Relaxed crystal structures

La2NiFeO6 (P21/c), relaxed in r2SCAN+U:
{"group": "P2_1/c", "cell": {"a": 5.526, "b": 5.5, "c": 9.545, "beta": 125.35}, "sites": [["La", "4e", 0.2549, 0.0255, 0.7496], ["Ni", "2a", 0, 0, 0], ["Fe", "2d", 0.5, 0, 0.5], ["O", "4e", 0.1842, 0.0093, 0.2528], ["O", "4e", 0.2629, 0.7205, 0.0367], ["O", "4e", 0.3167, 0.2248, 0.037]]}

Sr2NiRhO6 (I4/m), relaxed in r2SCAN+U:
{"group": "I4/m", "cell": {"a": 5.5, "c": 7.932}, "sites": [["Sr", "4d", 0, 0.5, 0.25], ["Ni", "2a", 0, 0, 0], ["Rh", "2b", 0, 0, 0.5], ["O", "4e", 0, 0, 0.257], ["O", "8h", 0.2962, 0.2156, 0]]}
